Relaxed structures from a DFT study of an O vacancy holding one H in amorphous In-Ga oxide (In:Ga = 1:1)

They can include metastable forms and reference structures, such as a clean host or a free molecule. Learned potentials proposed many of the starting structures, and made any amorphous part.

A periodic cell (Ga36HIn36O107, charge -1), relaxed in HSE06:
180
Lattice="13.2129 0 0 0 13.2129 0 0 0 13.2129" pbc="T T T"
O 1.925 10.639 0.005
O 11.577 1.095 0.107
O 0.899 3.223 0.052
In 6.037 5.895 0.091
O 2.835 7.801 0.195
In 8.266 8.341 0.235
O 5.791 0.141 0.293
Ga 0.069 4.912 0.323
O 9.048 12.063 0.287
Ga 12.823 12.933 0.345
In 9.638 5.188 0.467
In 4.687 2.09 0.613
O 2.789 0.909 0.655
O 10.2 7.378 0.736
O 6.34 3.46 0.758
In 0.068 9.976 0.892
H 9.802 2.538 1.022
Ga 2.98 6.141 0.955
O 11.701 4.563 1.144
In 3.189 9.547 1.246
O 1.303 5.65 1.543
O 7.063 7.158 1.596
Ga 2.453 12.631 1.746
In 11.469 2.618 1.824
O 3.508 3.492 1.77
O 4.641 6.022 1.803
O 9.023 9.583 1.8
O 0.617 12.219 1.764
Ga 6.623 0.08 1.928
O 8.18 1.145 2.018
In 1.746 2.461 1.959
Ga 8.951 11.399 1.987
O 13.148 1.481 2.126
Ga 10.439 8.456 2.231
O 3.756 11.43 2.185
O 8.692 4.781 2.309
O 1.395 9.246 2.419
In 7.386 3.149 2.532
O 4.594 8.866 2.644
O 11.865 9.541 2.575
O 5.492 1.336 2.668
Ga 5.594 7.386 2.713
O 7.267 11.817 2.819
O 10.198 12.289 3.057
O 2.385 0.505 3.338
Ga 4.136 4.243 3.347
Ga 1.143 5.384 3.379
O 0.694 3.64 3.592
O 9.99 7.346 3.582
O 5.941 4.184 3.723
In 8.27 6.212 3.672
In 0.298 0.376 3.788
O 10.783 2.319 3.752
In 4.769 10.6 3.799
In 9.308 0.867 3.868
O 2.933 5.58 3.948
O 13.124 6.599 3.919
In 0.574 8.604 4.162
In 11.272 10.765 4.204
In 4.284 0.967 4.312
O 6.443 7.008 4.332
O 3.388 2.839 4.422
O 8.274 2.814 4.454
O 6.444 9.765 4.73
In 11.297 6.41 4.895
O 9.409 10.367 4.899
O 12.768 12.028 4.856
O 5.185 12.408 5.032
In 7.532 11.486 5.096
Ga 10.091 3.401 5.196
O 9.42 5.239 5.204
O 11.955 8.773 5.266
O 8.408 0.048 5.503
O 0.12 1.498 5.521
Ga 0.297 3.336 5.481
O 11.873 4.357 5.547
O 2.074 7.6 5.477
In 6.633 3.612 5.625
O 3.781 10.263 5.57
Ga 6.546 8.263 5.759
O 1.045 10.04 5.814
Ga 2.815 5.914 5.886
O 5.141 2.105 6.124
Ga 3.514 3.229 6.228
O 1.796 4.313 6.207
O 4.532 4.836 6.224
O 8.335 7.934 6.256
Ga 2.567 9.161 6.309
Ga 0.757 11.752 6.314
O 10.288 1.952 6.452
Ga 9.164 9.567 6.513
Ga 4.251 11.786 6.628
O 2.443 12.577 6.588
O 7.528 2.257 7.041
O 11.155 6.809 6.999
O 7.056 5.086 7.111
Ga 12.017 8.502 7.114
O 7.784 10.627 7.052
Ga 8.882 0.792 7.219
O 5.493 7.783 7.206
In 12.068 1.115 7.307
In 8.901 6.273 7.343
O 13.036 3.055 7.596
Ga 5.228 5.944 7.642
O 10.637 9.701 7.62
Ga 5.954 1.315 7.704
In 11.842 4.815 7.72
O 3.181 6.289 7.712
O 13.057 12.482 7.698
O 4.56 0.103 7.824
O 2.867 2.409 7.761
O 9.778 4.513 7.896
O 10.288 12.867 7.863
Ga 2.793 0.572 8.014
O 5.015 10.77 7.972
O 2.908 8.877 8.055
O 7.294 0.022 8.243
O 0.223 8.518 8.203
Ga 1.768 7.343 8.44
O 0.591 5.726 8.529
In 8.039 3.562 8.559
Ga 4.696 9.063 8.593
In 1.526 3.774 8.669
Ga 10.404 11.254 8.713
In 6.877 11.24 8.87
O 9.042 1.766 9.147
O 8.332 7.03 9.325
O 6.115 2.372 9.356
O 5.744 5.53 9.382
O 1.952 0.288 9.558
O 12.159 1.055 9.646
O 6.311 9.239 9.67
O 8.896 10.752 9.689
O 11.877 4.734 9.788
In 0.125 12.478 9.837
O 2.977 4.575 10.038
O 11.651 11.067 10.096
Ga 10.449 1.302 10.177
In 7.512 0.795 10.339
Ga 13.077 6.116 10.292
O 1.492 7.443 10.311
In 8.387 8.828 10.331
O 1.172 10.73 10.267
In 4.866 3.784 10.358
O 8.548 4.43 10.4
O 11.87 7.535 10.359
In 13.124 9.162 10.39
Ga 7.307 5.916 10.511
O 3.893 9.029 10.468
O 1.237 2.765 10.662
Ga 10.372 4.537 10.754
O 6.535 12.264 10.774
O 9.689 13.191 11.196
O 10.78 2.779 11.339
In 3.197 7.134 11.427
In 2.876 10.686 11.381
In 2.504 0.95 11.518
Ga 5.58 9.062 11.507
O 3.763 12.553 11.455
In 12.759 2.164 11.691
Ga 2.157 4.048 11.725
O 6.308 4.55 11.671
O 0.598 5.363 11.842
O 9.901 9.076 11.833
O 3.817 2.582 11.88
O 5.225 7.274 11.932
In 10.271 11.203 11.873
O 0.527 0.248 11.968
O 10.768 5.816 12.021
O 7.866 1.836 12.099
O 7.297 9.459 12.072
O 7.84 6.641 12.18
Ga 11.16 7.686 12.163
Ga 5.392 12.115 12.206
Ga 7.752 3.62 12.538
O 3.3 5.281 12.568
O 12.708 8.645 12.579
O 4.78 10.385 12.617
In 9.402 0.891 13.202
O 11.938 11.375 13.158

A periodic cell (Ga36HIn36O107, charge +1), relaxed in r2SCAN:
180
Lattice="13.2129 0 0 0 13.2129 0 0 0 13.2129" pbc="T T T"
O 3.079 7.905 0.002
O 1.148 3.339 0.089
O 2.022 10.924 0.107
In 5.881 5.67 0.201
O 5.796 0.107 0.285
Ga 0.181 4.926 0.338
In 8.237 8.182 0.337
O 8.875 11.852 0.266
Ga 12.605 0.112 0.435
In 9.641 5.197 0.397
O 11.053 1.35 0.501
O 2.794 0.852 0.551
In 4.746 2.059 0.553
O 6.386 3.511 0.743
O 10.296 7.325 0.737
Ga 2.974 6.335 0.938
In 0.039 10.203 0.897
O 11.745 4.591 1.032
In 3.249 9.577 1.23
O 1.315 5.841 1.54
Ga 2.41 12.489 1.527
O 3.625 3.434 1.746
O 7.104 7.032 1.802
O 0.528 12.24 1.8
Ga 6.635 0.035 1.921
O 8.239 1.125 1.921
O 13.174 1.445 1.918
In 1.856 2.398 1.922
O 4.583 6.058 1.897
O 9.028 9.461 1.853
In 11.619 2.804 1.994
Ga 8.909 11.274 2.005
O 3.816 11.458 2.169
O 8.867 4.646 2.304
Ga 10.493 8.378 2.262
O 1.412 9.244 2.316
In 7.416 3.104 2.507
O 11.904 9.508 2.598
O 5.599 1.371 2.651
O 4.622 8.866 2.665
Ga 5.601 7.378 2.829
O 7.259 11.801 2.865
O 10.19 12.219 2.989
O 2.413 0.522 3.189
Ga 4.189 4.286 3.289
Ga 1.155 5.399 3.338
O 0.608 3.644 3.459
In 8.24 6.123 3.628
O 9.982 7.258 3.593
In 0.344 0.299 3.661
O 6.015 4.24 3.682
In 9.344 0.79 3.792
O 10.825 2.27 3.779
In 4.809 10.623 3.799
O 2.93 5.563 3.933
O 13.114 6.569 3.928
In 0.534 8.601 4.066
In 4.282 0.96 4.223
In 11.258 10.752 4.209
O 8.309 2.729 4.428
O 3.402 2.86 4.363
O 6.424 6.952 4.449
O 6.436 9.762 4.818
In 11.286 6.383 4.937
O 9.373 10.344 4.857
O 12.692 12.093 4.868
O 5.226 12.443 5.051
Ga 10.08 3.357 5.186
In 7.502 11.527 5.16
O 9.389 5.164 5.321
O 11.92 8.7 5.261
O 0.179 1.521 5.391
Ga 0.335 3.363 5.409
O 2.078 7.622 5.428
O 8.544 0.035 5.53
O 3.705 10.361 5.524
In 6.695 3.648 5.591
O 11.877 4.328 5.574
Ga 2.826 5.945 5.84
Ga 6.551 8.235 5.81
O 0.979 10.057 5.75
O 5.181 2.107 6.043
Ga 3.57 3.232 6.169
O 1.826 4.317 6.15
O 4.573 4.857 6.187
Ga 2.531 9.206 6.241
Ga 0.72 11.77 6.288
O 8.329 7.925 6.362
Ga 9.166 9.554 6.477
O 10.32 2.003 6.554
Ga 4.209 11.831 6.625
O 2.381 12.639 6.608
O 7.544 2.347 7.06
O 7.139 5.11 7.111
O 11.137 6.767 7.068
Ga 12.018 8.478 7.106
O 7.876 10.686 7.09
Ga 8.836 0.874 7.219
In 12.2 1.198 7.188
O 5.467 7.757 7.248
In 8.932 6.283 7.466
Ga 5.915 1.322 7.621
O 13.172 3.079 7.585
Ga 5.262 5.914 7.614
O 10.638 9.682 7.597
O 3.095 6.207 7.717
O 12.961 12.48 7.662
O 4.508 0.129 7.83
O 3.011 2.511 7.81
In 11.91 4.773 7.778
O 5.016 10.771 7.92
Ga 2.759 0.649 8.041
O 2.901 8.891 7.986
O 7.242 0.04 8.156
O 0.216 8.593 8.196
O 10.161 12.896 8.164
Ga 1.746 7.413 8.4
O 9.878 4.673 8.482
O 0.53 5.796 8.495
In 1.734 4.028 8.563
Ga 4.688 9.07 8.565
In 7.884 3.641 8.674
Ga 10.37 11.139 8.737
In 6.873 11.241 8.854
O 8.959 1.809 9.2
O 6.041 2.336 9.305
O 5.763 5.348 9.291
O 12.097 1.117 9.479
O 8.219 6.934 9.514
O 1.843 0.37 9.56
O 6.319 9.27 9.649
O 8.881 10.719 9.742
Ga 10.331 0.766 9.774
In 0.08 12.478 9.808
O 12.102 4.49 9.961
O 11.667 11.038 10.087
O 3.039 4.869 10.178
In 7.357 0.837 10.27
In 4.797 3.715 10.301
Ga 13.172 6.106 10.34
O 1.514 7.463 10.277
O 1.178 10.777 10.331
O 11.924 7.48 10.377
In 8.376 8.805 10.351
O 3.901 8.954 10.428
In 13.141 9.169 10.385
O 1.45 2.916 10.534
Ga 10.278 4.667 10.485
O 8.402 4.352 10.601
Ga 7.037 5.975 10.704
O 6.531 12.24 10.752
In 12.74 2.498 10.966
In 3.323 6.935 11.224
O 9.749 13.088 11.234
O 10.719 2.845 11.36
Ga 5.576 8.995 11.449
In 2.908 10.665 11.388
O 3.735 12.589 11.397
In 2.382 0.965 11.574
O 5.472 7.072 11.604
O 6.181 4.452 11.67
O 9.89 9.025 11.846
O 3.795 2.59 11.861
Ga 2.279 4.063 11.856
O 0.736 5.461 11.897
O 10.618 5.857 11.864
In 10.292 11.118 11.926
O 0.236 0.626 11.979
O 7.714 1.745 12.094
O 7.271 9.246 12.125
Ga 11.183 7.69 12.162
Ga 5.359 12.122 12.162
H 10.57 2.681 12.306
Ga 7.752 3.569 12.376
O 7.823 6.306 12.538
O 4.788 10.361 12.547
O 12.656 8.843 12.557
O 3.48 5.309 12.702
In 9.167 0.671 13.167
O 11.889 11.649 13.201

A periodic cell (Ga36HIn36O107, charge +1), relaxed in HSE06:
180
Lattice="13.2129 0 0 0 13.2129 0 0 0 13.2129" pbc="T T T"
O 3.073 7.897 0.032
O 1.166 3.345 0.103
O 2.023 10.887 0.124
In 5.918 5.679 0.198
O 5.791 0.121 0.274
Ga 0.187 4.915 0.347
In 8.228 8.185 0.339
O 8.908 11.865 0.267
Ga 12.622 0.113 0.436
In 9.628 5.185 0.378
O 11.056 1.331 0.511
O 2.798 0.847 0.558
In 4.738 2.068 0.557
O 6.368 3.504 0.748
O 10.272 7.341 0.727
Ga 2.988 6.307 0.934
In 0.032 10.204 0.907
O 11.747 4.574 1.033
In 3.2 9.546 1.28
O 1.323 5.837 1.542
Ga 2.416 12.487 1.535
O 3.618 3.418 1.771
O 7.097 7.056 1.788
O 9.013 9.47 1.849
O 0.538 12.258 1.787
Ga 6.638 0.055 1.905
O 8.233 1.149 1.912
O 13.172 1.453 1.936
In 1.852 2.389 1.908
O 4.603 6.054 1.87
In 11.609 2.788 1.973
Ga 8.909 11.284 1.998
O 3.782 11.424 2.194
O 8.825 4.688 2.298
Ga 10.478 8.39 2.252
O 1.369 9.246 2.347
In 7.411 3.133 2.505
O 5.582 1.359 2.646
O 11.87 9.533 2.583
O 4.595 8.851 2.694
Ga 5.599 7.375 2.817
O 7.269 11.825 2.849
O 10.171 12.229 3.005
O 2.414 0.526 3.19
Ga 4.181 4.252 3.317
Ga 1.168 5.4 3.338
O 0.634 3.65 3.464
In 8.261 6.151 3.628
O 10.003 7.263 3.59
In 0.36 0.308 3.661
O 10.791 2.291 3.748
O 5.999 4.215 3.707
In 9.323 0.806 3.777
In 4.784 10.61 3.818
O 2.942 5.55 3.938
O 13.13 6.561 3.949
In 0.544 8.587 4.102
In 4.284 0.959 4.218
In 11.26 10.766 4.19
O 8.299 2.741 4.424
O 3.405 2.839 4.395
O 6.452 6.967 4.429
O 6.43 9.768 4.809
O 12.729 12.071 4.829
In 11.294 6.379 4.936
O 9.397 10.343 4.867
O 5.189 12.445 5.039
In 7.525 11.509 5.127
Ga 10.078 3.36 5.177
O 9.404 5.169 5.3
O 11.94 8.697 5.263
O 0.158 1.532 5.38
Ga 0.34 3.371 5.393
O 2.098 7.622 5.425
O 8.524 0.035 5.501
O 3.708 10.352 5.545
In 6.702 3.643 5.604
O 11.881 4.325 5.58
Ga 2.825 5.937 5.846
Ga 6.554 8.239 5.805
O 0.989 10.046 5.776
O 5.193 2.125 6.064
Ga 3.576 3.233 6.189
O 1.823 4.316 6.155
O 4.567 4.861 6.207
Ga 2.538 9.196 6.261
Ga 0.727 11.766 6.273
O 8.328 7.927 6.371
O 10.319 1.985 6.535
Ga 9.165 9.556 6.481
Ga 4.209 11.835 6.627
O 2.378 12.627 6.622
O 7.561 2.339 7.063
O 7.15 5.09 7.13
O 11.144 6.763 7.056
Ga 12.025 8.471 7.106
O 7.86 10.685 7.061
Ga 8.829 0.854 7.196
In 12.201 1.218 7.177
O 5.474 7.764 7.245
In 8.922 6.288 7.475
Ga 5.916 1.329 7.627
O 13.157 3.079 7.6
Ga 5.237 5.929 7.632
O 10.642 9.674 7.589
O 12.958 12.5 7.627
O 3.103 6.225 7.712
O 4.505 0.138 7.822
O 2.981 2.497 7.802
In 11.916 4.782 7.777
O 5.015 10.783 7.927
Ga 2.758 0.64 8.047
O 2.906 8.883 8.002
O 10.142 12.868 8.149
O 7.238 0.046 8.15
O 0.219 8.564 8.205
Ga 1.756 7.4 8.418
O 9.883 4.688 8.461
O 0.545 5.774 8.512
In 1.715 3.994 8.583
Ga 4.688 9.085 8.577
In 7.928 3.625 8.659
Ga 10.366 11.118 8.737
In 6.875 11.248 8.838
O 8.964 1.788 9.212
O 6.042 2.354 9.303
O 5.744 5.38 9.308
O 12.086 1.083 9.473
O 8.218 6.958 9.514
O 1.833 0.363 9.562
O 6.308 9.287 9.658
O 8.858 10.701 9.695
Ga 10.322 0.715 9.752
In 0.091 12.448 9.752
O 12.086 4.496 9.946
O 11.673 11.042 10.068
O 3.037 4.832 10.164
In 7.339 0.863 10.258
In 4.812 3.734 10.323
Ga 13.169 6.09 10.345
O 1.528 7.446 10.291
O 11.949 7.483 10.392
In 8.366 8.818 10.36
O 3.893 8.959 10.444
In 13.167 9.151 10.402
O 1.176 10.77 10.356
O 1.422 2.906 10.54
Ga 10.28 4.678 10.49
O 8.406 4.359 10.569
Ga 7.05 5.975 10.697
O 6.517 12.276 10.726
In 12.722 2.463 10.944
In 3.328 6.947 11.247
O 9.794 13.066 11.242
O 10.738 2.87 11.372
In 2.909 10.662 11.414
O 3.71 12.589 11.409
Ga 5.574 9.002 11.454
In 2.373 0.965 11.58
O 5.458 7.081 11.626
O 6.205 4.454 11.677
Ga 2.266 4.058 11.844
O 9.906 9.056 11.817
O 3.791 2.583 11.859
O 0.718 5.436 11.897
O 10.615 5.875 11.862
In 10.336 11.122 11.942
O 0.245 0.654 12.002
O 7.747 1.745 12.076
O 7.276 9.238 12.125
Ga 5.354 12.143 12.142
Ga 11.174 7.703 12.158
H 10.574 2.717 12.312
Ga 7.784 3.567 12.384
O 7.82 6.331 12.52
O 4.805 10.386 12.521
O 12.648 8.853 12.564
O 3.46 5.307 12.678
In 9.18 0.673 13.151
O 11.913 11.65 13.208

A periodic cell (Ga36HIn36O107, charge +1), relaxed in r2SCAN:
180
Lattice="13.2129 0 0 0 13.2129 0 0 0 13.2129" pbc="T T T"
O 3.053 7.9 0.008
O 1.129 3.319 0.102
O 2.012 10.927 0.113
In 5.673 5.602 0.177
O 5.819 0.114 0.279
In 8.233 8.31 0.269
O 8.914 11.926 0.27
Ga 0.191 4.918 0.355
Ga 12.621 0.043 0.49
In 9.731 5.085 0.488
O 2.806 0.843 0.572
O 11.124 1.265 0.63
In 4.747 2.033 0.571
O 6.338 3.526 0.723
O 10.255 7.302 0.723
In 0.04 10.17 0.908
Ga 2.913 6.367 0.985
O 11.759 4.556 1.064
In 3.264 9.591 1.211
O 6.896 7.018 1.348
Ga 2.402 12.474 1.539
O 1.28 5.819 1.578
O 3.624 3.426 1.756
O 0.521 12.193 1.833
Ga 6.677 0.055 1.904
O 8.252 1.184 1.913
O 9.023 9.471 1.858
O 0.041 1.395 1.975
In 1.885 2.374 1.968
O 4.49 6.034 1.974
Ga 8.949 11.305 1.991
In 11.735 2.761 2.057
O 3.82 11.458 2.166
O 8.785 4.704 2.349
Ga 10.48 8.358 2.255
O 1.426 9.213 2.319
In 7.365 3.13 2.509
O 4.655 8.875 2.616
O 11.892 9.485 2.605
O 5.615 1.37 2.653
Ga 5.639 7.382 2.674
O 7.3 11.828 2.845
O 10.209 12.228 3.015
O 2.433 0.483 3.214
Ga 4.157 4.299 3.309
Ga 1.101 5.35 3.377
O 0.545 3.601 3.482
O 10.011 7.22 3.585
In 0.377 0.26 3.726
O 5.978 4.234 3.709
In 9.333 0.811 3.793
O 10.804 2.296 3.786
In 8.305 6.067 3.797
In 4.802 10.615 3.789
O 13.101 6.572 3.924
O 2.861 5.519 3.97
In 0.545 8.595 4.08
In 4.299 0.949 4.235
In 11.26 10.743 4.223
O 6.512 7.021 4.277
O 3.38 2.836 4.366
O 8.297 2.776 4.428
O 6.456 9.769 4.747
O 9.386 10.34 4.883
O 12.709 12.046 4.904
In 11.321 6.413 4.983
In 7.519 11.516 5.145
O 5.22 12.426 5.05
Ga 10.086 3.355 5.216
O 11.928 8.688 5.288
O 0.118 1.465 5.445
O 9.423 5.17 5.396
O 8.48 0.063 5.503
Ga 0.286 3.299 5.496
O 2.053 7.596 5.451
O 3.735 10.322 5.53
In 6.656 3.589 5.606
O 11.879 4.339 5.597
Ga 6.58 8.25 5.741
O 1.004 10.034 5.764
Ga 2.782 5.909 5.859
O 5.145 2.075 6.069
Ga 3.534 3.201 6.183
O 1.798 4.271 6.187
O 4.544 4.828 6.166
Ga 2.551 9.176 6.244
O 8.361 7.884 6.251
Ga 0.731 11.736 6.334
Ga 9.166 9.533 6.497
O 10.287 2.031 6.554
Ga 4.214 11.817 6.626
O 2.396 12.615 6.618
O 7.52 2.293 7.059
O 7.121 5.074 7.104
O 11.145 6.771 7.106
Ga 12.004 8.494 7.142
O 7.805 10.603 7.066
Ga 8.867 0.821 7.238
O 5.471 7.755 7.155
In 12.081 1.092 7.269
In 8.935 6.265 7.449
O 13.122 3.03 7.599
Ga 5.22 5.924 7.559
O 10.621 9.684 7.633
Ga 5.924 1.292 7.656
O 3.114 6.213 7.712
O 13.015 12.44 7.725
O 2.993 2.482 7.838
In 11.918 4.764 7.807
O 4.514 0.109 7.853
O 5.001 10.766 7.936
O 10.263 12.895 7.924
O 2.907 8.873 7.995
Ga 2.758 0.612 8.068
O 7.256 0.004 8.183
O 0.212 8.58 8.224
Ga 1.749 7.397 8.403
O 9.902 4.633 8.478
O 0.556 5.771 8.505
Ga 4.695 9.056 8.547
In 7.917 3.598 8.644
In 1.674 3.941 8.617
Ga 10.379 11.245 8.71
In 6.87 11.222 8.853
O 8.959 1.769 9.146
O 6.067 2.326 9.339
O 5.67 5.393 9.261
O 8.154 7 9.319
O 1.855 0.346 9.597
O 12.105 1.109 9.556
O 6.309 9.235 9.63
O 8.891 10.746 9.716
In 0.054 12.497 9.869
O 12.151 4.51 10.017
Ga 10.375 1.245 10.14
O 11.642 11.05 10.098
O 3.036 4.846 10.215
In 7.428 0.782 10.307
In 4.817 3.707 10.306
O 1.515 7.455 10.282
In 8.387 8.806 10.33
Ga 13.195 6.111 10.357
O 11.924 7.469 10.414
O 3.898 8.962 10.439
In 13.115 9.178 10.391
O 1.153 10.778 10.362
Ga 10.306 4.526 10.487
Ga 6.947 6.054 10.53
O 1.431 2.889 10.588
O 8.39 4.37 10.551
O 6.52 12.223 10.761
In 12.735 2.509 11.15
In 3.318 6.953 11.233
O 9.67 13.156 11.207
O 10.665 2.759 11.273
Ga 5.579 9.022 11.447
In 2.897 10.675 11.386
O 3.741 12.589 11.422
In 2.388 0.959 11.593
O 5.48 7.096 11.611
O 6.222 4.569 11.652
H 8.994 6.396 11.748
O 10.495 5.849 11.833
O 3.809 2.607 11.883
Ga 2.294 4.052 11.876
O 0.759 5.478 11.933
O 9.895 9.054 11.852
In 10.265 11.176 11.889
O 0.253 0.603 12.044
O 8.08 6.731 11.97
O 7.754 1.822 12.092
O 7.266 9.408 12.08
Ga 11.181 7.701 12.181
Ga 5.364 12.11 12.179
Ga 7.792 3.652 12.353
O 12.675 8.797 12.585
O 4.761 10.356 12.571
O 3.481 5.326 12.751
In 9.24 0.778 13.173
O 11.896 11.606 13.181

A periodic cell (Ga36HIn36O107, charge +1), relaxed in HSE06:
180
Lattice="13.2129 0 0 0 13.2129 0 0 0 13.2129" pbc="T T T"
O 3.058 7.889 0.042
O 1.164 3.329 0.117
O 2.012 10.889 0.131
In 5.678 5.599 0.172
O 5.814 0.127 0.27
In 8.222 8.305 0.261
O 8.937 11.923 0.271
Ga 0.2 4.902 0.364
Ga 12.63 0.051 0.482
In 9.731 5.084 0.482
O 2.809 0.836 0.577
O 11.114 1.246 0.64
In 4.739 2.038 0.576
O 6.325 3.521 0.722
O 10.237 7.315 0.716
In 0.026 10.176 0.918
Ga 2.923 6.34 0.992
O 11.76 4.532 1.056
O 6.853 7.047 1.302
In 3.216 9.563 1.264
Ga 2.403 12.474 1.548
O 1.284 5.813 1.584
O 3.62 3.406 1.781
O 0.526 12.214 1.815
Ga 6.671 0.068 1.896
O 8.239 1.2 1.91
O 8.995 9.467 1.851
O 0.034 1.407 1.988
In 1.88 2.365 1.953
In 11.714 2.741 2.037
O 4.499 6.018 1.972
Ga 8.935 11.303 1.986
O 3.785 11.427 2.192
O 8.739 4.747 2.333
Ga 10.458 8.368 2.251
O 1.38 9.22 2.349
In 7.356 3.155 2.505
O 5.598 1.361 2.648
O 4.627 8.86 2.648
O 11.85 9.514 2.589
Ga 5.634 7.379 2.662
O 7.295 11.84 2.832
O 10.176 12.235 3.026
O 2.428 0.491 3.215
Ga 4.153 4.276 3.33
Ga 1.112 5.345 3.382
O 0.566 3.602 3.498
O 10.037 7.215 3.583
In 0.387 0.278 3.726
O 5.966 4.209 3.732
In 9.312 0.828 3.782
O 10.775 2.312 3.761
In 8.336 6.077 3.815
In 4.787 10.607 3.806
O 13.121 6.565 3.947
O 2.868 5.507 3.979
In 0.556 8.583 4.117
In 4.298 0.954 4.23
O 6.548 7.037 4.249
In 11.26 10.764 4.199
O 3.387 2.821 4.395
O 8.293 2.793 4.42
O 6.449 9.779 4.753
O 9.409 10.334 4.886
O 12.747 12.023 4.86
In 11.338 6.415 4.99
O 5.184 12.433 5.037
In 7.549 11.501 5.122
Ga 10.092 3.357 5.214
O 11.949 8.675 5.294
O 0.092 1.472 5.439
O 9.443 5.174 5.388
O 2.078 7.599 5.449
O 8.465 0.063 5.48
Ga 0.289 3.304 5.49
O 3.729 10.323 5.541
In 6.667 3.58 5.616
O 11.883 4.339 5.607
Ga 6.587 8.248 5.732
O 1.008 10.022 5.795
Ga 2.782 5.903 5.865
O 5.157 2.091 6.087
Ga 3.544 3.203 6.2
O 1.798 4.27 6.195
O 4.539 4.835 6.184
O 8.362 7.887 6.263
Ga 2.56 9.171 6.26
Ga 0.737 11.734 6.318
O 10.286 2.022 6.54
Ga 9.172 9.535 6.5
Ga 4.211 11.826 6.623
O 2.391 12.609 6.632
O 7.813 10.615 7.046
O 7.532 2.288 7.065
O 7.144 5.057 7.109
O 11.151 6.767 7.104
O 5.479 7.757 7.147
Ga 12.011 8.49 7.148
Ga 8.861 0.808 7.224
In 12.074 1.104 7.263
In 8.933 6.269 7.459
O 13.112 3.031 7.612
Ga 5.203 5.936 7.57
O 10.631 9.685 7.624
Ga 5.925 1.297 7.661
O 3.118 6.227 7.71
O 13.009 12.454 7.691
O 4.508 0.119 7.846
O 2.971 2.473 7.832
In 11.923 4.769 7.81
O 5.007 10.778 7.929
O 10.254 12.884 7.906
O 2.916 8.866 8.007
Ga 2.756 0.608 8.074
O 7.25 0.009 8.178
O 0.214 8.555 8.241
Ga 1.758 7.388 8.423
O 9.908 4.643 8.47
O 0.57 5.753 8.523
In 7.945 3.59 8.633
In 1.669 3.925 8.624
Ga 4.696 9.077 8.552
Ga 10.373 11.242 8.705
In 6.874 11.231 8.836
O 8.956 1.753 9.154
O 6.066 2.335 9.341
O 5.674 5.396 9.259
O 8.152 7.02 9.319
O 12.096 1.077 9.546
O 1.844 0.343 9.599
O 6.298 9.254 9.629
O 8.875 10.734 9.678
In 0.062 12.469 9.816
O 12.143 4.518 10.009
Ga 10.369 1.227 10.145
O 11.643 11.055 10.083
O 3.048 4.824 10.213
In 7.411 0.803 10.298
In 4.831 3.718 10.319
O 1.531 7.44 10.298
In 8.38 8.819 10.33
Ga 13.2 6.099 10.367
O 11.95 7.469 10.435
In 13.134 9.165 10.409
O 1.149 10.773 10.388
O 8.396 4.365 10.533
Ga 10.309 4.528 10.492
Ga 6.946 6.065 10.522
O 3.888 8.973 10.454
O 1.424 2.891 10.587
O 6.507 12.253 10.739
In 12.734 2.485 11.097
O 10.686 2.752 11.249
O 9.698 13.139 11.223
In 3.325 6.969 11.258
Ga 5.576 9.034 11.444
In 2.895 10.673 11.415
O 3.717 12.589 11.432
In 2.38 0.959 11.599
O 5.474 7.103 11.599
O 6.238 4.576 11.654
H 8.991 6.395 11.746
O 10.492 5.859 11.832
O 9.902 9.074 11.829
O 3.808 2.601 11.883
Ga 2.297 4.05 11.87
O 0.755 5.455 11.938
In 10.301 11.178 11.899
O 8.083 6.734 11.958
O 0.259 0.639 12.059
O 7.788 1.824 12.078
O 7.27 9.393 12.069
Ga 11.173 7.714 12.179
Ga 5.358 12.128 12.162
Ga 7.812 3.655 12.341
O 12.663 8.811 12.594
O 4.777 10.378 12.55
O 3.489 5.329 12.742
In 9.239 0.763 13.171
O 11.914 11.611 13.179
